Relaxed surfaces of HgTe7 (P3121)

Miller indices refer to the conventional cell with roughly a = 4.5 Å, c = 45.6 Å. A slab's termination, or an adsorbate's site, needn't be the most stable one. Unless it was free, the lattice is the bulk crystal's, which may come from another functional.

A (10-10) slab (9 Hg and 63 Te atoms), relaxed in r2SCAN+rVV10:
72
Lattice="4.5014 0 0 0 45.6197 0 0 0 26.8933" pbc="T T F"
Te 0.915 22.866 7.29
Te 1.035 28.706 7.331
Te 0.951 17.014 7.415
Te 2.783 26.721 8.211
Te 2.63 20.898 8.304
Te 3.223 3.836 8.499
Hg 2.875 15.455 8.544
Te 3.244 9.654 8.66
Te 0.943 24.821 9.277
Te 0.207 1.725 9.412
Te 0.833 18.977 9.383
Te 0.123 13.589 9.488
Hg 0.975 30.223 9.543
Te 0.49 7.681 9.569
Te 1.013 41.931 9.74
Te 1.009 36.104 9.766
Hg 2.89 0.127 10.644
Te 3.186 5.7 10.577
Te 2.783 34.105 10.631
Te 3.068 11.569 10.684
Te 2.736 39.952 10.739
Te 3.095 22.83 11.151
Te 3.202 16.929 11.392
Te 3.247 28.685 11.35
Te 0.971 32.098 11.508
Te 1.048 43.965 11.61
Te 0.923 38.009 11.809
Te 0.37 20.88 12.232
Te 0.549 26.685 12.237
Te 0.832 3.699 12.304
Hg 0.62 15.185 12.26
Te 0.863 9.606 12.493
Te 3.184 24.777 13.21
Te 3.1 18.948 13.334
Te 2.437 1.666 13.422
Te 2.652 7.603 13.447
Hg 3.18 30.413 13.447
Te 2.437 13.54 13.471
Te 3.1 41.878 13.559
Te 3.184 36.049 13.683
Te 0.863 5.601 14.4
Hg 0.62 0.022 14.633
Te 0.832 11.508 14.589
Te 0.549 34.141 14.656
Te 0.37 39.946 14.662
Te 0.923 22.817 15.085
Te 1.048 16.861 15.283
Te 0.971 28.728 15.385
Te 3.247 32.141 15.543
Te 3.202 43.897 15.501
Te 3.095 37.996 15.742
Te 3.068 3.637 16.209
Hg 2.89 15.08 16.25
Te 2.736 20.874 16.154
Te 3.186 9.507 16.316
Te 2.783 26.721 16.262
Te 1.009 24.722 17.127
Te 1.013 18.895 17.153
Te 0.49 7.526 17.324
Te 0.123 1.617 17.406
Hg 0.975 30.603 17.35
Te 0.207 13.482 17.481
Te 0.833 41.849 17.51
Te 0.943 36.005 17.617
Te 3.244 5.553 18.234
Hg 2.875 45.371 18.349
Te 3.223 11.37 18.394
Te 2.63 39.928 18.589
Te 2.783 34.105 18.683
Te 0.951 43.812 19.478
Te 1.035 32.12 19.562
Te 0.915 37.96 19.603

A (0001) slab (6 Hg and 42 Te atoms), relaxed in r2SCAN+rVV10 with the first 38 atoms held:
48
Lattice="4.5014 0 0 0 7.7966 0 0 0 59.8797" pbc="T T F"
Te 3.124 0.361 13
Te 0.874 4.26 13
Te 0.468 1.353 14.939
Te 2.719 5.251 14.939
Te 3.178 2.169 16.962
Te 0.927 6.067 16.962
Hg 3.074 0 18.638
Hg 0.823 3.898 18.638
Te 0.927 1.73 20.314
Te 3.178 5.628 20.314
Te 2.719 2.546 22.337
Te 0.468 6.444 22.337
Te 0.874 3.537 24.276
Te 3.124 7.435 24.276
Te 0.854 1.48 26.241
Te 3.105 5.378 26.241
Te 2.626 2.525 28.207
Te 0.376 6.423 28.207
Te 0.845 3.627 30.146
Te 3.096 7.525 30.146
Te 1.034 1.668 32.168
Te 3.285 5.566 32.168
Hg 2.965 2.662 33.844
Hg 0.714 6.56 33.844
Te 0.289 3.836 35.521
Te 2.54 7.735 35.521
Te 0.938 1.081 37.543
Te 3.188 4.98 37.543
Te 3.252 2.886 39.482
Te 1.001 6.785 39.482
Te 2.792 0 41.448
Te 0.542 3.898 41.448
Te 1.001 1.012 43.413
Te 3.252 4.91 43.413
Te 3.188 2.817 45.352
Te 0.938 6.715 45.352
Te 2.54 0.062 47.375
Te 0.289 3.96 47.375
Te 0.684 3.504 7.554
Te 4.458 1.243 8.948
Te 2.455 5.035 9.058
Te 0.824 6.31 10.974
Te 3.023 2.448 11.087
Hg 2.917 5.121 48.992
Hg 0.652 1.119 49.063
Te 3.202 1.995 50.789
Te 1.092 5.857 50.887
Te 2.678 7.581 52.319

A (10-18) slab (12 Hg and 84 Te atoms), relaxed in r2SCAN+rVV10 with the first 25 atoms held:
96
Lattice="4.5014 0 0 0 55.2607 0 0 0 26.9329" pbc="T T F"
Te 3.178 20.547 11.112
Te 0.927 23.067 13.367
Te 3.096 6.96 13.566
Te 0.874 14.057 13.587
Te 1.001 46.144 13.574
Te 3.105 30.019 13.699
Te 1.034 37.218 13.671
Te 3.188 53.151 13.727
Te 0.376 9.183 13.751
Hg 3.074 20.707 13.848
Te 2.719 25.197 13.834
Hg 2.965 39.163 13.796
Te 0.289 41.21 13.773
Te 2.792 48.337 13.848
Te 0.289 0.205 13.924
Hg 2.965 2.251 13.9
Te 2.719 16.217 13.863
Te 0.376 32.232 13.946
Te 1.034 4.196 14.026
Te 3.105 11.395 13.997
Te 3.188 43.524 13.97
Te 0.874 27.357 14.11
Te 3.096 34.454 14.13
Te 1.001 50.531 14.122
Te 0.927 18.347 14.33
Te 1.152 50.238 7.029
Te 3.037 11.351 7.119
Te 0.494 13.307 7.243
Te 3.285 34.248 7.161
Te 1.258 41.426 7.199
Te 0.126 4.51 7.383
Te 2.945 52.403 7.364
Te 0.983 8.578 7.609
Te 3.147 15.604 7.583
Te 0.623 32.125 7.582
Hg 3.029 43.477 7.594
Te 0.389 45.44 7.552
Te 2.98 48.078 7.567
Hg 2.904 6.644 7.658
Te 2.494 20.77 7.665
Hg 2.226 26.874 7.732
Te 3.363 29.922 7.671
Te 0.451 36.44 7.692
Te 2.831 39.083 7.699
Te 3.136 2.223 7.823
Te 1.166 54.553 7.784
Te 0.715 18.597 7.875
Te 0.775 22.933 7.918
Hg 0.623 41.375 10.2
Te 2.879 15.874 10.314
Te 0.821 9.026 10.443
Te 3.238 39.384 10.421
Te 3.203 48.24 10.412
Hg 0.86 4.478 10.518
Te 0.821 54.967 10.535
Te 2.566 2.282 10.591
Te 2.733 11.281 10.579
Te 0.9 13.427 10.592
Te 0.386 18.272 10.636
Hg 0.672 22.912 10.625
Te 3.097 29.682 10.621
Te 0.757 36.598 10.629
Te 0.872 45.674 10.57
Te 3.374 6.35 10.715
Te 3.038 25.351 10.702
Te 0.384 27.462 10.738
Te 2.491 43.335 10.754
Te 0.611 50.372 10.765
Te 0.728 32.272 10.871
Te 2.564 34.394 10.857
Te 3.335 52.592 10.886
Te 3.117 20.766 16.595
Te 0.856 41.235 16.608
Te 2.822 6.993 16.692
Te 0.502 13.961 16.696
Hg 0.66 36.898 16.714
Te 0.75 4.437 16.752
Te 2.945 11.333 16.834
Te 3.363 44.023 16.771
Te 2.959 25.008 16.877
Te 0.837 27.776 16.904
Te 3.265 34.96 16.912
Te 1.071 51.029 16.889
Hg 0.765 18.565 17.044
Te 0.356 22.971 17.008
Te 2.393 39 17.023
Hg 0.883 0.177 17.088
Te 2.553 30.041 17.086
Te 0.72 32.102 17.067
Te 0.603 46.237 17.065
Te 3.32 48.338 17.129
Te 2.665 53.377 17.051
Te 1.173 9.168 17.229
Te 3.559 2.171 17.356
Te 3.114 15.669 17.881
Te 0.372 17.322 19.362

A (20-21) slab (18 Hg and 126 Te atoms), relaxed in r2SCAN+rVV10 with the first 85 atoms held:
144
Lattice="4.5014 0 0 2.2507 91.3226 0 0 0 29.6089" pbc="T T F"
Te 2.719 33.857 11.445
Te 0.938 3.409 11.61
Te 3.178 28.47 11.593
Te 2.626 39.721 11.716
Hg 2.965 45.359 11.821
Te 3.252 51.001 11.837
Te 1.001 9.271 11.93
Hg 0.714 14.913 11.946
Hg 5.324 75.797 11.883
Te 4.877 20.551 12.05
Te 0.927 31.801 12.174
Te 3.188 56.863 12.157
Te 4.969 26.415 12.321
Te 5.375 81.414 12.485
Te 5.347 87.283 12.646
Te 2.54 1.339 12.666
Te 5.356 37.712 12.677
Te 5.536 43.642 12.742
Te 2.792 7.264 12.857
Te 2.54 13.188 13.048
Te 3.285 62.208 12.972
Te 3.105 68.138 13.037
Te 3.096 18.567 13.069
Te 3.124 24.435 13.229
Te 2.719 79.435 13.393
Te 3.178 74.048 13.54
Te 5.439 48.987 13.557
Te 2.626 85.299 13.664
Te 1.001 5.257 13.784
Hg 3.074 30.053 13.831
Hg 2.965 90.937 13.768
Te 5.503 54.849 13.877
Hg 5.215 60.491 13.894
Te 4.877 66.129 13.998
Te 0.938 11.118 14.104
Te 5.429 77.379 14.122
Te 4.969 71.993 14.269
Te 3.124 35.67 14.432
Te 3.096 41.538 14.593
Te 2.54 46.918 14.613
Te 5.356 83.29 14.624
Te 5.536 89.22 14.689
Te 2.792 52.842 14.804
Te 1.034 16.464 14.919
Te 0.854 22.393 14.985
Te 2.54 58.766 14.996
Te 3.096 64.145 15.016
Te 3.124 70.014 15.176
Te 4.969 33.69 15.34
Te 3.188 3.242 15.505
Te 0.927 28.304 15.487
Te 4.877 39.554 15.611
Hg 5.215 45.192 15.715
Te 5.503 50.835 15.731
Te 3.252 9.104 15.825
Hg 2.965 14.746 15.841
Hg 3.074 75.631 15.778
Te 2.626 20.385 15.945
Te 3.178 31.635 16.069
Te 5.439 56.697 16.052
Te 2.719 26.249 16.216
Te 3.124 81.248 16.38
Te 3.096 87.117 16.54
Te 0.289 1.173 16.561
Te 3.105 37.546 16.571
Te 3.285 43.475 16.637
Te 0.542 7.097 16.752
Te 4.791 13.021 16.943
Te 5.536 62.042 16.867
Te 5.356 67.971 16.932
Te 0.845 18.4 16.963
Te 0.874 24.269 17.124
Te 4.969 79.268 17.287
Te 5.429 73.882 17.435
Te 3.188 48.82 17.452
Te 4.877 85.132 17.559
Te 3.252 5.09 17.679
Hg 0.823 29.886 17.725
Hg 5.215 90.771 17.663
Te 3.252 54.682 17.772
Hg 2.965 60.324 17.788
Te 2.626 65.963 17.892
Te 3.188 10.952 17.999
Te 3.178 77.213 18.016
Te 2.719 71.827 18.164
Te 1.031 16.923 7.06
Te 0.954 22.83 7.22
Te 0.993 28.765 7.681
Te 2.67 20.81 8.121
Hg 2.971 15.355 8.161
Te 2.718 26.701 8.377
Te 5.558 62.442 9.035
Te 0.894 18.82 9.098
Te 4.663 13.452 9.177
Te 5.453 68.402 9.17
Te 0.916 24.688 9.306
Te 5.443 74.381 9.589
Te 3.278 49.158 9.745
Hg 0.921 30.112 10.018
Te 3.331 55.02 10.063
Hg 2.969 60.825 10.114
Te 2.666 66.378 10.065
Te 2.658 72.314 10.315
Te 3.122 11.566 10.444
Te 0.963 35.87 10.585
Te 4.76 47.034 10.638
Te 5.426 41.715 10.767
Te 5.071 53.008 10.895
Te 4.723 58.941 11.022
Te 5.402 64.366 11.037
Te 3.262 16.636 11.067
Te 3.098 22.571 11.087
Te 5.387 70.277 11.243
Te 0.886 35.405 18.368
Te 3.099 83.116 18.523
Te 3.281 89.049 18.547
Te 5.402 41.317 18.575
Te 4.723 46.741 18.586
Te 5.073 52.675 18.712
Te 5.427 63.967 18.843
Te 4.761 58.647 18.968
Te 5.466 69.812 19.025
Te 2.658 33.368 19.293
Te 0.985 3.069 19.437
Te 2.667 39.305 19.543
Hg 2.969 44.858 19.495
Te 3.333 50.662 19.545
Hg 5.426 75.576 19.59
Te 1.152 8.965 19.736
Te 3.28 56.524 19.864
Te 0.944 31.3 20.02
Te 5.422 81.008 20.303
Te 0.954 37.279 20.44
Te 2.522 0.973 20.527
Te 2.965 7.002 20.477
Te 5.419 86.903 20.509
Te 5.56 43.239 20.576
Te 2.723 78.992 21.229
Te 1.22 4.972 21.44
Hg 3.011 90.421 21.436
Te 2.692 84.898 21.477
Te 5.502 76.926 21.925
Te 5.477 82.878 22.377
Te 5.592 88.812 22.519

A (10-13) slab (9 Hg and 63 Te atoms), relaxed in r2SCAN+rVV10 with the first 30 atoms held:
72
Lattice="4.5014 0 0 2.2507 47.0949 0 0 0 26.2186" pbc="T T F"
Te 5.375 33.864 10.906
Te 0.542 4.461 11.044
Te 1.034 14.004 11.188
Te 3.124 22.153 11.182
Te 2.719 31.739 11.385
Te 3.252 2.306 11.536
Hg 2.965 12.133 11.735
Te 5.429 29.578 11.673
Te 5.347 39.573 12.277
Te 4.791 10.218 12.456
Te 5.356 19.792 12.478
Te 3.188 47.074 12.803
Hg 3.074 27.524 12.932
Te 2.626 37.421 12.863
Te 2.626 17.628 13.002
Te 3.188 7.975 13.061
Te 5.356 35.257 13.387
Te 4.791 44.831 13.409
Te 0.845 15.476 13.588
Hg 2.965 42.916 14.13
Te 5.429 25.471 14.191
Te 1.001 5.648 14.328
Te 2.719 23.309 14.48
Te 3.124 32.896 14.682
Te 5.536 41.045 14.677
Te 2.792 3.493 14.82
Te 3.285 13.036 14.964
Te 5.375 21.185 14.958
Te 4.969 30.771 15.161
Te 1.001 1.338 15.312
Te 3.265 30.572 6.982
Te 3.248 34.943 7.162
Te 5.018 32.78 7.307
Te 3.193 15.114 7.375
Hg 5.119 13.348 8.098
Te 3.254 40.52 8.584
Te 2.296 11.281 8.702
Te 3.177 20.792 8.75
Te 3.316 0.992 9.07
Te 4.984 38.366 9.09
Te 4.914 18.648 9.23
Hg 4.35 29.605 9.213
Te 2.535 45.816 9.477
Te 3.161 36.228 9.646
Te 0.751 9.239 9.788
Te 3.122 16.518 9.8
Te 3.14 26.475 10.407
Hg 5.205 44.023 10.375
Te 3.291 6.589 10.548
Te 4.9 24.317 10.634
Te 3.344 42.063 10.876
Te 3.193 28.601 15.443
Hg 0.595 11.015 15.564
Te 2.554 9.188 15.988
Te 3.156 38.587 16.098
Te 3.174 18.861 16.192
Hg 4.316 25.514 16.634
Te 4.942 36.429 16.62
Te 5.526 46.131 16.643
Te 5.027 16.735 16.734
Te 0.756 6.744 16.908
Te 3.218 34.273 17.105
Te 3.318 14.574 17.244
Te 2.542 43.84 17.272
Hg 5.266 41.828 17.761
Te 3.622 4.823 18.334
Te 0.913 2.659 18.509
Te 5.023 22.313 18.53
Te 3.353 40.016 18.472
Te 3.265 20.14 18.677
Te 3.268 24.509 18.869
Te 3.645 0.504 18.972

A (11-22) slab (15 Hg and 105 Te atoms), relaxed in r2SCAN+rVV10 with the first 50 atoms held:
120
Lattice="7.7966 0 0 0 45.8412 0 0 0 27.0716" pbc="T T F"
Te 5.272 4.911 11.343
Te 1.48 22.174 11.266
Te 2.23 0.904 11.61
Te 0.271 2.935 11.62
Te 3.627 26.06 11.64
Te 3.836 31.464 11.615
Hg 6.56 29.754 11.873
Te 2.418 6.82 12.013
Te 5.251 10.743 12.011
Te 1.668 28.054 12.027
Te 0.361 8.774 12.225
Te 3.898 37.337 12.448
Te 1.081 33.413 12.458
Te 2.169 12.711 12.667
Hg 0 14.389 12.728
Te 2.546 18.105 12.738
Te 6.785 35.336 12.713
Te 3.96 43.26 12.779
Te 5.628 16.047 12.996
Te 1.012 39.248 13.099
Te 2.525 23.956 13.222
Te 6.715 41.184 13.225
Te 7.435 19.995 13.332
Hg 1.237 44.887 13.366
Te 5.378 21.953 13.506
Te 1.373 4.69 13.583
Te 6.129 0.683 13.849
Te 4.169 2.714 13.86
Te 7.525 25.839 13.88
Te 7.735 31.243 13.854
Hg 2.662 29.533 14.113
Te 6.317 6.599 14.252
Te 1.353 10.522 14.251
Te 5.566 27.833 14.267
Te 4.26 8.553 14.465
Te 4.98 33.192 14.698
Te 0 37.116 14.688
Te 6.067 12.49 14.907
Hg 3.898 14.168 14.968
Te 6.444 17.884 14.977
Te 2.886 35.115 14.952
Te 0.062 43.039 15.018
Te 1.73 15.826 15.236
Te 4.91 39.027 15.338
Te 6.423 23.735 15.462
Te 2.817 40.963 15.465
Te 3.537 19.774 15.572
Hg 5.135 44.666 15.606
Te 1.48 21.732 15.746
Te 5.272 4.469 15.823
Te 2.224 1.371 7.085
Te 0.426 3.4 7.23
Te 2.402 7.239 7.625
Hg 3.699 31.269 7.661
Te 0.5 9.195 7.824
Te 0.773 33.75 7.824
Te 2.104 13.152 8.177
Te 6.826 35.799 8.361
Te 5.705 16.517 8.502
Hg 0.002 14.805 8.575
Te 7.307 31.382 8.654
Te 1.077 39.532 8.728
Te 7.012 41.546 8.716
Hg 1.149 45.535 8.925
Te 7.313 20.473 8.972
Te 5.402 22.428 9.133
Te 1.42 5.111 9.217
Te 6.029 1.013 9.274
Te 4.23 3.158 9.368
Te 7.332 26.264 9.45
Te 6.298 7.025 9.766
Te 1.372 10.987 9.811
Te 5.541 28.31 9.777
Te 4.303 9.002 9.999
Hg 1.725 30.777 10.072
Te 4.969 33.609 10.173
Te 6.018 12.894 10.401
Te 2.979 35.577 10.436
Te 0.036 37.481 10.432
Hg 3.904 14.611 10.466
Te 6.423 18.297 10.543
Te 0.165 43.484 10.458
Te 1.795 16.317 10.737
Te 4.915 39.42 10.828
Te 2.916 41.406 10.919
Te 3.483 20.218 11.098
Te 6.399 24.208 11.12
Hg 5.081 45.115 11.122
Te 3.472 25.836 16.102
Te 3.865 31.019 16.074
Te 2.21 0.461 16.23
Te 0.238 2.486 16.155
Hg 6.597 29.33 16.304
Te 5.242 10.325 16.402
Te 2.37 6.384 16.506
Te 0.302 8.334 16.645
Te 1.791 27.971 16.891
Te 1.067 32.897 16.94
Te 3.913 36.899 16.864
Te 2.568 17.651 17.127
Te 2.169 12.315 17.242
Te 6.81 34.854 17.154
Hg 0.005 13.928 17.267
Te 3.945 42.82 17.256
Te 5.638 15.519 17.556
Te 2.485 23.543 17.623
Te 0.979 38.805 17.564
Te 7.497 19.53 17.745
Te 6.732 40.765 17.748
Hg 1.107 44.338 17.749
Te 1.25 4.33 17.971
Te 5.429 21.456 17.994
Te 7.318 25.406 18.287
Te 4.925 26.785 18.31
Te 0.088 30.67 18.278
Te 1.294 10.08 18.571
Te 0.002 36.659 19.025
Te 6.522 17.443 19.299
Te 7.705 42.67 19.474
Te 6.592 23.178 19.794

A (11-23) slab (15 Hg and 105 Te atoms), relaxed in r2SCAN+rVV10 with the first 60 atoms held:
120
Lattice="7.7966 0 0 3.8983 46.1166 0 0 0 28.1225" pbc="T T F"
Te 6.444 18.633 11.319
Te 5.272 5.192 11.511
Te 1.73 16.565 11.477
Te 2.23 1.177 11.583
Te 0.271 3.205 11.692
Te 4.98 33.936 11.783
Te 3.537 20.492 12.004
Te 7.797 37.857 11.963
Te 6.423 24.453 12.087
Te 10.683 35.845 12.13
Te 2.418 7.067 12.273
Te 9.277 22.439 12.273
Te 5.251 10.986 12.462
Te 8.158 9.008 12.58
Te 7.858 43.757 12.581
Te 4.91 39.734 12.706
Te 3.627 26.303 12.835
Te 10.613 41.662 12.927
Te 3.836 31.701 13.072
Te 2.169 12.919 13.212
Hg 6.56 29.981 13.247
Hg 5.135 45.353 13.247
Te 9.464 28.276 13.318
Hg 7.797 14.593 13.355
Te 2.546 18.303 13.545
Te 1.373 4.863 13.738
Te 5.628 16.236 13.703
Te 6.129 0.848 13.809
Te 4.169 2.876 13.918
Te 8.878 33.607 14.01
Te 7.435 20.162 14.23
Te 3.898 37.527 14.19
Te 2.525 24.124 14.313
Te 6.785 35.516 14.357
Te 6.317 6.737 14.499
Te 5.378 22.109 14.499
Te 1.353 10.656 14.688
Te 4.26 8.679 14.806
Te 3.96 43.427 14.808
Te 8.808 39.404 14.932
Te 7.525 25.973 15.062
Te 6.715 41.332 15.153
Te 7.735 31.372 15.299
Te 6.067 12.59 15.439
Te 5.566 27.946 15.545
Hg 2.662 29.651 15.473
Hg 9.033 45.024 15.473
Hg 3.898 14.263 15.581
Te 6.444 17.974 15.771
Te 1.73 15.906 15.93
Te 2.23 0.518 16.036
Te 5.272 4.533 15.964
Te 0.271 2.546 16.145
Te 4.98 33.277 16.236
Te 7.797 37.198 16.416
Te 3.537 19.833 16.457
Te 6.423 23.794 16.54
Te 10.683 35.186 16.583
Te 2.418 6.408 16.726
Te 9.277 21.78 16.726
Te 2.211 1.859 7.078
Te 0.419 3.882 7.334
Te 4.756 34.488 7.263
Te 2.394 7.697 7.898
Te 3.467 32.133 7.862
Te 10.771 36.506 7.854
Te 8.281 9.633 8.207
Te 4.98 40.219 8.356
Te 10.916 42.231 8.454
Te 2.083 13.565 8.722
Hg 1.151 0.109 8.854
Te 6.026 1.394 9.246
Hg 7.773 15.193 9.211
Te 5.666 16.885 9.237
Te 1.433 5.5 9.396
Te 8.937 34.3 9.358
Te 4.226 3.536 9.458
Hg 5.345 31.069 9.483
Te 7.302 20.807 9.785
Te 6.931 36.215 9.834
Te 6.292 7.379 10.033
Te 3.981 38.108 10.015
Te 5.392 22.746 10.06
Te 1.373 11.343 10.265
Te 4.085 44.084 10.281
Te 4.298 9.343 10.368
Te 7.26 26.64 10.512
Te 8.823 40.021 10.451
Te 7.681 32.037 10.635
Te 6.821 42.001 10.634
Te 5.993 13.209 10.952
Hg 8.981 45.698 11.019
Hg 3.881 14.932 11.103
Te 5.401 28.615 11.128
Hg 9.784 30.438 11.466
Te 5.248 10.348 16.827
Te 8.123 8.337 16.986
Te 7.845 43.092 17.031
Te 4.868 39.101 17.132
Te 3.588 25.741 17.197
Te 10.627 41.062 17.416
Te 3.765 31.103 17.537
Hg 5.028 44.633 17.527
Te 2.146 12.31 17.752
Hg 7.789 13.95 17.875
Te 2.548 17.649 17.9
Te 9.728 27.859 17.891
Te 1.316 4.256 18.067
Te 5.627 15.538 18.232
Hg 5.464 28.791 18.205
Te 3.868 36.911 18.519
Te 7.459 19.58 18.609
Te 2.54 23.549 18.625
Te 5.426 21.577 18.903
Te 1.296 10.007 18.982
Te 3.818 42.904 19.198
Te 7.664 25.578 19.393
Te 6.452 17.419 20.052
Te 6.175 27.641 20.495
Te 6.561 23.333 20.706

A (11-21) slab (15 Hg and 105 Te atoms), relaxed in r2SCAN+rVV10 with the first 49 atoms held:
120
Lattice="7.7966 0 0 3.8983 45.6752 0 0 0 26.9273" pbc="T T F"
Te 5.272 5.28 11.252
Te 8.808 39.662 11.322
Hg 9.033 45.307 11.312
Te 6.715 41.602 11.353
Te 8.068 3.32 11.626
Te 5.251 11.138 11.634
Te 2.23 1.291 11.715
Te 2.418 7.219 11.827
Te 8.158 9.181 11.943
Te 2.546 18.526 11.998
Te 2.169 13.135 12.192
Hg 7.797 14.815 12.171
Te 2.525 24.394 12.195
Te 5.628 16.484 12.357
Te 7.435 20.443 12.499
Te 7.735 31.704 12.469
Te 5.378 22.407 12.577
Te 7.525 26.308 12.76
Hg 2.662 30.008 12.811
Te 5.566 28.318 13.048
Te 7.797 37.611 13.014
Te 7.858 43.543 13.054
Te 4.98 33.691 13.217
Te 10.683 35.625 13.376
Te 1.373 5.169 13.5
Te 4.91 39.551 13.57
Te 10.613 41.491 13.601
Hg 5.135 45.196 13.56
Te 4.169 3.209 13.874
Te 1.353 11.027 13.882
Te 6.129 1.18 13.963
Te 6.317 7.108 14.075
Te 4.26 9.071 14.191
Te 6.444 18.416 14.246
Te 6.067 13.024 14.44
Hg 3.898 14.704 14.418
Te 6.423 24.283 14.443
Te 1.73 16.373 14.605
Te 3.537 20.332 14.747
Te 3.836 31.593 14.717
Te 9.277 22.296 14.825
Te 3.627 26.197 15.008
Hg 6.56 29.897 15.059
Te 9.464 28.207 15.296
Te 3.898 37.5 15.262
Te 3.96 43.432 15.301
Te 8.878 33.581 15.465
Te 6.785 35.514 15.624
Te 5.272 5.058 15.748
Te 2.212 1.541 7.169
Te 0.419 3.579 7.214
Te 2.399 7.425 7.422
Te 8.293 9.389 7.526
Te 2.105 13.353 7.682
Te 5.697 16.718 7.843
Hg 7.799 15.023 8.002
Te 7.297 20.693 8.082
Te 5.391 22.658 8.174
Te 7.312 26.578 8.36
Te 5.485 28.611 8.588
Te 4.859 33.833 8.934
Te 10.779 35.849 9.02
Te 1.42 5.381 9.117
Te 10.861 41.658 9.098
Hg 5.031 45.655 9.104
Te 4.932 39.648 9.21
Te 6.022 1.289 9.359
Te 4.225 3.438 9.365
Te 1.374 11.277 9.42
Te 6.296 7.315 9.573
Te 4.299 9.302 9.709
Te 6.427 18.615 9.771
Te 6.015 13.208 9.922
Hg 3.901 14.93 9.9
Te 6.388 24.545 10.035
Te 3.594 31.613 10.001
Te 1.787 16.639 10.09
Te 3.49 20.558 10.269
Te 9.282 22.538 10.332
Te 3.547 26.465 10.515
Hg 6.366 30.219 10.614
Te 4.043 43.673 10.737
Te 9.422 28.464 10.806
Te 8.931 33.733 10.92
Te 3.882 37.69 10.981
Te 6.851 35.709 11.126
Hg 8.975 45.007 15.702
Te 8.807 39.457 15.825
Te 6.761 41.438 15.87
Te 5.244 10.934 16.04
Te 8.024 3.103 16.175
Te 2.209 1.098 16.341
Te 2.366 7.005 16.334
Te 8.095 8.96 16.381
Te 2.582 18.281 16.406
Te 2.582 24.13 16.643
Hg 7.808 14.567 16.724
Te 2.177 12.957 16.777
Te 5.646 16.163 16.957
Te 7.548 20.163 16.95
Te 7.707 31.477 17.006
Te 5.495 22.104 17.144
Hg 2.629 30.039 17.165
Te 7.69 25.962 17.319
Te 5.472 27.687 17.408
Te 7.787 37.423 17.472
Te 7.846 43.372 17.572
Te 4.983 33.705 17.668
Te 10.653 35.545 17.848
Te 1.24 5.03 17.899
Hg 4.962 44.923 17.956
Te 4.864 39.439 18.069
Te 10.597 41.369 18.139
Te 1.296 10.794 18.218
Te 6.564 18.156 18.601
Te 6.692 23.879 18.873
Hg 5.718 29.953 18.856
Te 3.611 31.71 19.212
Te 3.82 37.413 19.648
Te 3.772 43.356 19.774

A (11-20) slab (15 Hg and 105 Te atoms), relaxed in r2SCAN+rVV10 with the first 62 atoms held:
120
Lattice="7.7966 0 0 0 45.6197 0 0 0 27.483" pbc="T T F"
Te 5.251 11.508 11.276
Te 2.546 18.905 11.276
Te 0 38.016 11.35
Hg 5.135 0 11.522
Hg 2.662 30.413 11.522
Hg 0 15.207 11.631
Te 0.271 3.699 11.654
Te 2.418 7.603 11.663
Te 0.361 9.569 11.682
Te 2.169 13.53 11.736
Te 5.628 16.883 11.736
Te 7.435 20.844 11.682
Te 5.378 22.81 11.663
Te 7.525 26.714 11.654
Te 4.98 34.112 11.746
Te 2.817 41.921 11.746
Te 2.23 1.676 11.843
Te 5.566 28.737 11.843
Te 2.886 36.051 11.81
Te 4.91 39.982 11.81
Te 3.836 32.09 13.348
Te 3.96 43.943 13.348
Te 1.373 5.638 13.435
Te 6.423 24.775 13.435
Te 1.353 11.508 13.527
Te 6.444 18.905 13.527
Te 3.898 38.016 13.601
Hg 1.237 0 13.773
Hg 6.56 30.413 13.773
Te 4.169 3.699 13.905
Te 6.317 7.603 13.914
Te 4.26 9.569 13.933
Hg 3.898 15.207 13.882
Te 3.537 20.844 13.933
Te 1.48 22.81 13.914
Te 3.627 26.714 13.905
Te 6.067 13.53 13.986
Te 1.73 16.883 13.986
Te 1.081 34.112 13.997
Te 6.715 41.921 13.997
Te 6.129 1.676 14.093
Te 1.668 28.737 14.093
Te 6.785 36.051 14.061
Te 1.012 39.982 14.061
Te 7.735 32.09 15.599
Te 0.062 43.943 15.599
Te 5.272 5.638 15.685
Te 2.525 24.775 15.685
Te 5.251 11.508 15.778
Te 2.546 18.905 15.778
Te 0 38.016 15.852
Hg 5.135 0 16.024
Hg 2.662 30.413 16.024
Hg 0 15.207 16.133
Te 0.271 3.699 16.155
Te 2.418 7.603 16.164
Te 0.361 9.569 16.184
Te 7.435 20.844 16.184
Te 5.378 22.81 16.164
Te 7.525 26.714 16.155
Te 4.98 34.112 16.247
Te 2.817 41.921 16.247
Te 0.421 3.74 7.23
Te 2.105 13.525 7.225
Te 5.692 16.888 7.225
Te 7.376 26.674 7.23
Te 2.208 1.697 7.281
Te 2.408 7.586 7.252
Te 0.504 9.552 7.263
Te 7.293 20.861 7.263
Te 5.389 22.827 7.252
Te 5.588 28.716 7.281
Hg 0 15.207 7.468
Te 1.429 5.627 9.045
Te 6.367 24.787 9.045
Te 1.376 11.532 9.062
Te 6.421 18.881 9.062
Hg 1.141 0.247 9.308
Hg 6.655 30.166 9.308
Te 4.222 3.679 9.359
Te 6.301 7.575 9.393
Te 4.311 9.572 9.441
Hg 3.898 15.207 9.361
Te 3.486 20.841 9.441
Te 1.496 22.838 9.393
Te 3.575 26.734 9.359
Te 0.845 34.11 9.432
Te 6.952 41.923 9.432
Te 6.029 1.544 9.481
Te 6.015 13.492 9.465
Te 1.781 16.921 9.465
Te 1.767 28.869 9.481
Te 6.77 36.114 9.549
Te 1.027 39.919 9.549
Te 7.649 32.07 11.025
Te 0.147 43.962 11.025
Te 5.276 5.6 11.146
Te 2.521 24.813 11.146
Te 2.17 13.598 16.313
Te 5.627 16.815 16.313
Te 2.903 36.073 16.292
Te 4.894 39.959 16.292
Te 2.226 1.681 16.458
Te 5.571 28.732 16.458
Te 1.285 5.689 17.806
Te 6.511 24.724 17.806
Te 3.85 32.086 17.849
Te 3.947 43.947 17.849
Te 1.34 11.514 17.896
Te 6.456 18.899 17.896
Te 3.898 38.016 18.039
Hg 6.68 30.529 18.174
Hg 1.116 45.504 18.174
Te 1.061 34.077 18.525
Te 6.735 41.956 18.525
Te 6.812 36.036 18.556
Te 0.984 39.997 18.556
Te 0.087 32.014 20.058
Te 7.709 44.019 20.058
Te 0 38.016 20.229
